Relaxed structures: ZrSSe on PtSTe

In the stack, the two sheets are strained by up to about 3% to share a cell.

The stack (Pt7S14Se7Te7Zr7), relaxed in r2SCAN+rVV10:
42
Lattice="9.9104 0 0 -4.9552 8.5827 0 0 0 23.2655" pbc="T T F"
S 4.249 0.818 6.995
S 0.705 2.042 6.994
S 7.077 3.271 6.994
S 3.54 4.493 6.994
S 0.001 5.723 6.995
S -3.539 6.95 6.995
S 2.834 8.173 6.995
Pt 0 0 8.21
Pt 6.373 1.225 8.207
Pt 2.828 2.451 8.207
Pt -0.708 3.68 8.207
Pt 5.663 4.907 8.209
Pt 2.125 6.129 8.208
Pt -1.415 7.357 8.209
Te 4.952 2.859 9.646
Te 2.125 0.405 9.663
Te 8.498 1.642 9.658
Te 1.413 4.086 9.663
Te -2.124 5.315 9.662
Te 4.244 6.539 9.664
Te 0.714 7.763 9.657
Se 8.095 0.573 13.264
Se 1.725 1.808 13.259
Se 5.268 3.033 13.277
Se -1.103 4.253 13.259
Se 2.434 5.486 13.256
Se 5.975 6.71 13.256
Se -0.404 7.936 13.264
Zr 0.31 0.17 14.878
Zr 3.849 1.394 14.88
Zr 7.39 2.623 14.882
Zr 1.018 3.848 14.883
Zr 4.556 5.075 14.88
Zr -1.814 6.3 14.882
Zr 1.727 7.527 14.883
S 5.973 0.985 16.261
S -0.397 2.212 16.259
S 3.139 3.441 16.26
S 6.684 4.667 16.26
S 0.309 5.892 16.258
S 3.85 7.118 16.261
S -2.523 8.345 16.261
